Relaxed structures from a DFT study of Sc on Ru's site at the top of the slip by [001] on (110) in RuAl (Pm-3m)

They can include metastable forms and reference structures, such as a clean host or a free molecule. Learned potentials proposed many of the starting structures, and made any amorphous part.

A guest at one site (Al60Ru59Sc, net moment 1.7 μB), relaxed in r2SCAN with the slip held:
120
Lattice="0 8.4377 0 -8.9495 0 0 -1.4916 0 21.4073" pbc="T T T"
Al -4.475 0.002 1.011
Al -1.487 -0.001 1.017
Ru -8.948 2.109 1.043
Ru -5.972 2.109 1.037
Ru -2.978 2.109 1.037
Al -7.464 4.22 1.016
Al -4.475 4.217 1.011
Al -1.487 4.219 1.017
Ru -8.95 6.328 1.027
Ru -5.963 6.328 1.03
Ru -2.985 6.328 1.031
Al -7.464 8.436 1.016
Ru -5.968 0 3.11
Ru -2.982 0 3.112
Al -4.475 2.109 3.127
Ru -8.949 4.225 3.123
Ru -5.968 4.219 3.11
Ru -2.982 4.219 3.112
Al -7.458 6.328 3.14
Al -1.492 6.328 3.141
Ru -8.949 8.432 3.123
Al -7.468 2.109 3.153
Al -1.482 2.109 3.152
Al -4.474 6.328 3.15
Al -7.46 0.005 5.224
Al -1.487 0.005 5.224
Ru -5.95 2.109 5.228
Ru -3.002 2.109 5.229
Al -7.46 4.214 5.224
Al -4.476 4.232 5.208
Al -1.487 4.214 5.224
Ru -8.95 6.328 5.246
Ru -5.982 6.328 5.245
Ru -2.967 6.328 5.247
Al -4.476 8.424 5.208
Ru -8.95 2.109 5.271
Al -7.382 2.109 7.304
Al -1.569 2.109 7.305
Ru -5.961 4.222 7.315
Ru -2.987 4.224 7.313
Al -4.477 6.328 7.333
Ru -5.961 8.435 7.315
Ru -2.987 8.433 7.313
Ru -8.949 0.047 7.397
Al -4.475 2.109 7.361
Ru -8.949 4.172 7.397
Al -7.467 6.328 7.379
Al -1.481 6.328 7.38
Al -4.474 0.036 9.281
Al -4.474 4.183 9.281
Al -7.349 4.346 9.31
Al -1.601 4.345 9.309
Al -7.349 8.311 9.31
Al -1.601 8.311 9.309
Ru -6.011 2.109 9.615
Ru -2.939 2.109 9.613
Ru -8.949 6.328 9.599
Ru -5.866 6.328 9.618
Ru -3.085 6.328 9.61
Sc -8.948 2.109 9.677
Ru -4.475 4.222 11.719
Ru -4.475 8.435 11.719
Ru -7.426 0.036 11.765
Ru -1.522 0.038 11.764
Ru -7.426 4.183 11.765
Ru -1.522 4.181 11.764
Al -8.95 6.328 12.046
Al -5.957 2.109 12.067
Al -2.992 2.109 12.066
Al -5.975 6.328 12.063
Al -2.976 6.328 12.058
Al -8.952 2.109 12.27
Ru -4.475 2.109 14.049
Al -8.949 4.231 13.964
Al -5.954 4.229 13.972
Al -2.994 4.228 13.971
Ru -7.463 6.328 14.031
Ru -4.474 6.328 14.025
Ru -1.489 6.328 14.029
Al -8.949 8.426 13.964
Al -5.954 8.428 13.972
Al -2.994 8.428 13.971
Ru -7.422 2.109 14.099
Ru -1.528 2.109 14.101
Ru -7.458 -0.001 16.097
Ru -1.49 0 16.094
Ru -7.458 4.219 16.097
Ru -4.475 4.221 16.098
Ru -1.49 4.219 16.094
Al -8.951 6.328 16.139
Al -5.964 6.328 16.133
Al -2.984 6.328 16.134
Ru -4.475 8.436 16.098
Al -8.949 2.109 16.168
Al -5.951 2.109 16.181
Al -2.999 2.109 16.179
Al -5.967 0 18.206
Al -8.95 4.22 18.204
Al -5.967 4.219 18.206
Al -2.981 4.221 18.204
Ru -7.457 6.328 18.237
Ru -4.476 6.328 18.238
Ru -1.493 6.328 18.236
Al -8.95 8.436 18.204
Al -2.981 8.436 18.204
Ru -7.46 2.109 18.257
Ru -4.474 2.109 18.265
Ru -1.491 2.109 18.255
Ru -4.473 0 20.32
Ru -7.46 4.22 20.319
Ru -4.473 4.219 20.32
Ru -1.492 4.222 20.319
Al -8.949 6.328 20.337
Al -5.965 6.328 20.337
Al -2.984 6.328 20.337
Ru -7.46 8.437 20.319
Ru -1.492 8.435 20.319
Al -8.953 2.109 20.351
Al -5.969 2.109 20.355
Al -2.976 2.109 20.353

A guest at one site (Al60Ru59Sc, net moment 4.1 μB), relaxed in r2SCAN with the slip held:
120
Lattice="0 8.4377 0 -8.9495 0 0 -1.4916 0 21.4073" pbc="T T T"
Al -4.477 0 0.933
Al -7.472 0 0.992
Al -1.478 0 0.992
Ru -8.949 2.119 1.038
Ru -5.965 2.11 1.031
Ru -2.984 2.11 1.031
Al -7.462 4.219 1.019
Al -4.475 4.219 1.023
Al -1.488 4.219 1.02
Ru -8.949 6.318 1.038
Ru -5.965 6.327 1.031
Ru -2.984 6.328 1.031
Ru -5.916 0 3.037
Ru -3.036 0 3.036
Ru -8.949 0 3.099
Ru -8.949 4.219 3.135
Ru -5.985 4.219 3.115
Ru -2.963 4.219 3.118
Al -7.455 2.106 3.155
Al -4.475 2.143 3.16
Al -1.494 2.106 3.155
Al -7.455 6.332 3.155
Al -4.475 6.294 3.16
Al -1.494 6.332 3.155
Al -7.325 0 5.033
Al -1.624 0 5.027
Al -4.474 0 5.195
Al -7.459 4.219 5.245
Al -4.476 4.219 5.209
Al -1.489 4.219 5.245
Ru -8.95 2.021 5.35
Ru -5.966 2.11 5.271
Ru -2.983 2.109 5.27
Ru -5.966 6.328 5.271
Ru -2.983 6.328 5.27
Ru -8.95 6.417 5.35
Sc -8.954 0 7.213
Ru -6.05 0 7.332
Ru -2.89 0 7.331
Al -4.476 2.09 7.387
Al -7.364 2.225 7.426
Al -1.586 2.229 7.424
Ru -8.949 4.219 7.358
Ru -5.93 4.219 7.355
Ru -3.021 4.219 7.354
Al -7.364 6.213 7.426
Al -1.586 6.209 7.424
Al -4.476 6.348 7.387
Al -4.472 0 9.275
Al -7.463 4.219 9.345
Al -4.475 4.219 9.329
Al -1.484 4.219 9.344
Al -7.363 0 9.412
Al -1.586 0 9.418
Ru -8.952 2.049 9.58
Ru -5.945 2.119 9.63
Ru -3.004 2.12 9.626
Ru -5.945 6.319 9.63
Ru -3.004 6.317 9.626
Ru -8.952 6.388 9.58
Ru -4.475 0 11.731
Ru -7.479 0 11.811
Ru -1.469 0 11.815
Ru -7.427 4.219 11.787
Ru -4.475 4.219 11.753
Ru -1.521 4.219 11.787
Al -8.949 2.136 12.044
Al -8.949 6.302 12.044
Al -5.962 2.103 12.072
Al -2.99 2.103 12.07
Al -5.962 6.335 12.072
Al -2.99 6.335 12.07
Al -8.947 0 14.005
Al -5.964 0 13.984
Al -2.987 0 13.982
Ru -7.46 2.112 14.031
Ru -4.475 2.108 14.035
Ru -1.49 2.112 14.029
Al -8.949 4.219 13.979
Al -5.96 4.219 13.99
Al -2.989 4.219 13.991
Ru -7.46 6.326 14.031
Ru -4.475 6.33 14.035
Ru -1.49 6.326 14.029
Ru -7.457 0 16.099
Ru -4.474 0 16.094
Ru -1.494 0 16.096
Al -8.95 2.109 16.135
Al -5.968 2.109 16.139
Al -2.981 2.111 16.137
Ru -7.458 4.219 16.098
Ru -4.476 4.219 16.102
Ru -1.489 4.219 16.095
Al -8.95 6.328 16.135
Al -5.968 6.329 16.139
Al -2.981 6.327 16.137
Al -8.953 0 18.191
Al -5.965 0 18.195
Al -2.98 0 18.192
Ru -7.461 2.11 18.239
Ru -4.473 2.111 18.239
Ru -1.491 2.111 18.238
Al -8.95 4.219 18.202
Al -5.967 4.219 18.206
Al -2.981 4.219 18.202
Ru -7.461 6.327 18.239
Ru -4.473 6.327 18.239
Ru -1.491 6.327 18.238
Ru -7.468 0 20.295
Ru -4.466 0 20.297
Ru -1.492 0 20.306
Al -8.954 2.111 20.343
Al -5.966 2.11 20.336
Al -2.979 2.111 20.343
Ru -7.457 4.219 20.318
Ru -4.475 4.219 20.319
Ru -1.492 4.219 20.314
Al -8.954 6.326 20.343
Al -5.966 6.328 20.336
Al -2.979 6.327 20.343

A guest at one site (Al60Ru59Sc, net moment 4.8 μB), relaxed in r2SCAN with the slip held:
120
Lattice="0 8.4377 0 -8.9495 0 0 -1.4916 0 21.4073" pbc="T T T"
Al -7.462 0.005 1.023
Al -1.488 0.003 1.023
Ru -8.951 2.109 1.006
Ru -5.925 2.109 0.971
Ru -3.025 2.109 0.971
Al -7.462 4.214 1.023
Al -4.475 4.242 1.01
Al -1.488 4.216 1.023
Ru -8.947 6.328 1.036
Ru -5.981 6.328 1.016
Ru -2.967 6.328 1.017
Al -4.475 8.414 1.01
Al -7.359 2.109 2.987
Al -1.592 2.109 2.988
Ru -5.958 4.221 3.114
Ru -2.991 4.221 3.114
Al -4.475 6.328 3.096
Ru -5.958 8.435 3.114
Ru -2.991 8.435 3.114
Ru -8.949 0.06 3.188
Al -4.475 2.109 3.159
Ru -8.949 4.159 3.188
Al -7.455 6.328 3.152
Al -1.494 6.328 3.152
Al -4.475 0.076 5.228
Al -4.475 4.143 5.228
Al -7.352 4.37 5.225
Al -1.597 4.371 5.225
Al -7.352 8.286 5.225
Al -1.597 8.286 5.225
Sc -8.95 2.109 5.283
Ru -6.111 2.109 5.267
Ru -2.839 2.109 5.266
Ru -8.949 6.328 5.274
Ru -5.874 6.328 5.269
Ru -3.076 6.328 5.268
Ru -8.949 0.08 7.278
Ru -8.949 4.138 7.278
Al -4.474 2.109 7.366
Ru -5.962 4.221 7.354
Ru -2.987 4.223 7.353
Al -7.465 6.328 7.38
Al -4.476 6.328 7.447
Al -1.485 6.328 7.38
Ru -5.962 8.436 7.354
Ru -2.987 8.434 7.353
Al -7.353 2.109 7.57
Al -1.598 2.109 7.567
Al -7.47 -0.001 9.312
Al -1.478 0 9.312
Al -7.47 4.219 9.312
Al -4.474 4.244 9.324
Al -1.478 4.219 9.312
Al -4.474 8.413 9.324
Ru -8.952 2.109 9.636
Ru -6 6.328 9.621
Ru -2.948 6.328 9.619
Ru -5.912 2.109 9.661
Ru -3.037 2.109 9.655
Ru -8.951 6.328 9.652
Ru -4.477 0.007 11.762
Ru -7.459 4.22 11.759
Ru -4.477 4.212 11.762
Ru -1.487 4.22 11.758
Ru -7.459 8.436 11.759
Ru -1.487 8.437 11.758
Al -8.949 2.109 12.069
Al -5.975 2.109 12.084
Al -2.978 2.109 12.081
Al -8.949 6.328 12.073
Al -5.963 6.328 12.061
Al -2.987 6.328 12.059
Al -5.967 0.001 13.982
Al -2.982 0 13.979
Ru -7.462 2.109 14.036
Ru -4.475 2.109 14.036
Ru -1.489 2.109 14.033
Al -8.949 4.221 13.98
Al -5.967 4.218 13.982
Al -2.982 4.219 13.979
Ru -7.456 6.328 14.029
Ru -4.475 6.328 14.029
Ru -1.495 6.328 14.026
Al -8.949 8.436 13.98
Ru -4.474 0 16.095
Al -8.954 2.109 16.133
Al -5.968 2.109 16.133
Al -2.978 2.109 16.13
Ru -7.459 4.221 16.096
Ru -4.474 4.219 16.095
Ru -1.491 4.222 16.092
Al -8.951 6.328 16.131
Al -5.965 6.328 16.136
Al -2.983 6.328 16.133
Ru -7.459 8.436 16.096
Ru -1.491 8.435 16.092
Al -5.966 0.001 18.198
Al -2.978 0 18.201
Ru -7.466 2.109 18.221
Ru -4.468 2.109 18.22
Ru -1.492 2.109 18.23
Al -8.955 4.22 18.201
Al -5.966 4.218 18.198
Al -2.978 4.219 18.201
Ru -7.459 6.328 18.235
Ru -4.474 6.328 18.236
Ru -1.493 6.328 18.229
Al -8.955 8.436 18.201
Al -8.956 2.109 20.322
Al -5.966 2.109 20.278
Al -2.977 2.109 20.321
Ru -7.46 4.221 20.31
Ru -4.473 4.221 20.311
Ru -1.492 4.225 20.319
Al -8.957 6.328 20.335
Al -5.966 6.328 20.336
Al -2.974 6.328 20.338
Ru -7.46 8.436 20.31
Ru -4.473 8.435 20.311
Ru -1.492 8.431 20.319

A guest at one site (Al60Ru59Sc, net moment 5 μB), relaxed in r2SCAN with the slip held:
120
Lattice="0 8.4377 0 -8.9495 0 0 -1.4916 0 21.4073" pbc="T T T"
Al -7.358 0 0.849
Al -1.593 0 0.85
Al -4.474 0 1.025
Ru -5.96 2.111 1.029
Ru -2.989 2.111 1.029
Al -7.459 4.219 1.022
Al -4.476 4.219 0.952
Al -1.491 4.219 1.022
Ru -5.96 6.327 1.029
Ru -2.989 6.327 1.029
Ru -8.949 2.04 1.1
Ru -8.949 6.398 1.1
Sc -8.949 0 3.114
Ru -6.111 0 3.122
Ru -2.836 0 3.126
Ru -8.949 4.219 3.127
Ru -5.869 4.219 3.12
Ru -3.082 4.219 3.12
Al -4.475 2.031 3.161
Al -7.354 2.261 3.161
Al -1.596 2.261 3.16
Al -7.354 6.177 3.161
Al -1.596 6.176 3.16
Al -4.475 6.407 3.161
Al -4.474 0 5.228
Ru -8.951 2.049 5.209
Al -7.447 4.219 5.227
Al -1.502 4.219 5.225
Ru -8.951 6.389 5.209
Ru -5.959 2.11 5.281
Ru -2.991 2.111 5.281
Al -4.475 4.219 5.285
Ru -5.959 6.327 5.281
Ru -2.991 6.326 5.281
Al -7.358 0 5.389
Al -1.59 0 5.392
Ru -8.95 4.219 7.333
Ru -8.948 0 7.372
Ru -5.938 0 7.403
Ru -3.011 0 7.404
Al -7.458 2.107 7.385
Al -4.475 2.12 7.402
Al -1.493 2.107 7.385
Ru -5.974 4.219 7.361
Ru -2.975 4.219 7.359
Al -7.458 6.33 7.385
Al -4.475 6.317 7.402
Al -1.493 6.331 7.385
Al -7.461 0 9.332
Al -1.487 0 9.33
Al -7.465 4.219 9.308
Al -4.473 4.219 9.317
Al -1.486 4.219 9.306
Al -4.475 0 9.37
Ru -8.951 2.119 9.614
Ru -5.97 2.116 9.63
Ru -2.979 2.114 9.628
Ru -8.951 6.319 9.614
Ru -5.97 6.322 9.63
Ru -2.979 6.323 9.628
Ru -7.455 4.219 11.747
Ru -1.488 4.219 11.743
Ru -7.457 0 11.761
Ru -4.476 0 11.786
Ru -1.49 0 11.759
Ru -4.479 4.219 11.755
Al -8.95 2.11 12.057
Al -5.968 2.11 12.066
Al -2.983 2.112 12.064
Al -8.95 6.327 12.057
Al -5.968 6.328 12.066
Al -2.983 6.326 12.064
Al -8.953 0 13.966
Al -5.97 0 13.974
Al -2.976 0 13.971
Ru -7.46 2.112 14.028
Ru -4.474 2.111 14.03
Ru -1.49 2.113 14.025
Al -8.948 4.219 13.965
Al -5.967 4.219 13.971
Al -2.984 4.219 13.966
Ru -7.46 6.326 14.028
Ru -4.474 6.327 14.03
Ru -1.49 6.324 14.025
Ru -7.466 0 16.075
Ru -4.47 0 16.075
Ru -1.489 0 16.082
Al -8.954 2.111 16.135
Al -5.967 2.109 16.132
Al -2.978 2.109 16.135
Ru -7.457 4.219 16.086
Ru -4.475 4.219 16.086
Ru -1.492 4.219 16.077
Al -8.954 6.327 16.135
Al -5.967 6.328 16.132
Al -2.978 6.329 16.135
Al -5.966 0 18.136
Al -8.959 0 18.18
Al -2.974 0 18.177
Ru -7.459 2.111 18.232
Ru -4.474 2.111 18.232
Ru -1.492 2.117 18.236
Al -8.957 4.219 18.188
Al -5.965 4.219 18.196
Al -2.975 4.219 18.191
Ru -7.459 6.327 18.232
Ru -4.474 6.327 18.232
Ru -1.492 6.321 18.236
Ru -7.415 0 20.251
Ru -4.518 0 20.251
Ru -1.493 0 20.288
Al -8.954 2.105 20.344
Al -5.966 2.135 20.336
Al -2.978 2.107 20.344
Ru -7.479 4.219 20.295
Ru -4.455 4.219 20.297
Ru -1.49 4.219 20.313
Al -8.954 6.333 20.344
Al -5.966 6.303 20.336
Al -2.978 6.331 20.344

A guest at one site (Al60Ru59Sc, net moment 4.5 μB), relaxed in r2SCAN with the slip held:
120
Lattice="0 8.4377 0 -8.9495 0 0 -1.4916 0 21.4073" pbc="T T T"
Al -4.475 0.071 1.019
Ru -6.103 2.109 1.039
Ru -2.846 2.109 1.039
Al -4.475 4.148 1.019
Al -7.359 4.368 1.016
Al -1.591 4.368 1.016
Ru -8.949 6.328 1.04
Ru -5.878 6.328 1.039
Ru -3.072 6.328 1.037
Al -7.359 8.289 1.016
Al -1.591 8.288 1.016
Sc -8.949 2.109 1.056
Ru -8.949 0.075 3.067
Ru -8.949 4.144 3.067
Ru -5.961 4.221 3.134
Ru -2.988 4.222 3.134
Ru -5.961 8.435 3.134
Ru -2.988 8.435 3.134
Al -4.475 2.109 3.151
Al -7.462 6.328 3.154
Al -4.475 6.328 3.215
Al -1.489 6.328 3.152
Al -7.353 2.109 3.33
Al -1.597 2.109 3.33
Al -7.459 0.006 5.232
Al -1.49 0.007 5.232
Al -7.459 4.213 5.232
Al -4.475 4.248 5.237
Al -1.49 4.212 5.232
Al -4.475 8.408 5.237
Ru -8.949 2.109 5.299
Ru -5.917 2.109 5.336
Ru -3.032 2.109 5.336
Ru -8.95 6.328 5.273
Ru -5.987 6.328 5.288
Ru -2.962 6.328 5.288
Ru -2.983 -0.001 7.349
Ru -8.949 4.23 7.345
Ru -5.966 4.22 7.35
Ru -2.983 4.22 7.349
Ru -8.949 8.427 7.345
Ru -5.966 8.437 7.35
Al -7.467 2.109 7.404
Al -1.483 2.109 7.404
Al -7.461 6.328 7.398
Al -4.475 6.328 7.393
Al -1.489 6.328 7.397
Al -4.476 2.109 7.461
Al -7.46 4.221 9.311
Al -4.473 4.221 9.316
Al -1.488 4.22 9.309
Al -7.46 8.436 9.311
Al -4.473 8.436 9.316
Al -1.488 8.436 9.309
Ru -8.95 2.109 9.612
Ru -5.977 2.109 9.625
Ru -2.973 2.109 9.625
Ru -8.953 6.328 9.618
Ru -5.968 6.328 9.62
Ru -2.982 6.328 9.617
Ru -7.457 0 11.748
Ru -7.457 4.219 11.748
Ru -1.491 4.222 11.747
Ru -1.491 8.435 11.747
Ru -4.474 0.001 11.753
Ru -4.474 4.218 11.753
Al -8.955 2.109 12.048
Al -5.967 2.109 12.055
Al -2.979 2.109 12.054
Al -8.948 6.328 12.054
Al -5.968 6.328 12.056
Al -2.986 6.328 12.053
Al -8.952 -0.001 13.97
Al -5.967 0.001 13.968
Al -2.979 0 13.972
Ru -7.465 2.109 14.009
Ru -4.47 2.109 14.01
Ru -1.49 2.109 14.017
Al -8.952 4.22 13.97
Al -5.967 4.218 13.968
Al -2.979 4.219 13.972
Ru -7.457 6.328 14.019
Ru -4.477 6.328 14.019
Ru -1.492 6.328 14.013
Al -8.956 2.109 16.115
Al -5.966 2.109 16.073
Al -2.977 2.109 16.114
Ru -7.458 4.221 16.083
Ru -4.474 4.221 16.084
Ru -1.491 4.225 16.087
Al -8.957 6.328 16.123
Al -5.967 6.328 16.129
Al -2.977 6.328 16.124
Ru -7.458 8.436 16.083
Ru -4.474 8.435 16.084
Ru -1.491 8.432 16.087
Al -8.953 0.005 18.202
Al -2.979 0.004 18.202
Ru -7.414 2.109 18.175
Ru -4.519 2.109 18.175
Ru -1.492 2.109 18.207
Al -8.953 4.214 18.202
Al -5.966 4.244 18.194
Al -2.979 4.215 18.202
Ru -7.478 6.328 18.216
Ru -4.457 6.328 18.216
Ru -1.492 6.328 18.225
Al -5.966 8.412 18.194
Al -8.855 2.109 20.181
Al -3.078 2.109 20.181
Ru -7.451 4.221 20.309
Ru -4.482 4.221 20.309
Al -8.952 6.328 20.338
Al -5.968 6.328 20.284
Al -2.98 6.328 20.337
Ru -7.451 8.436 20.309
Ru -4.482 8.436 20.309
Ru -1.491 0.061 20.378
Al -5.965 2.109 20.35
Ru -1.491 4.158 20.378
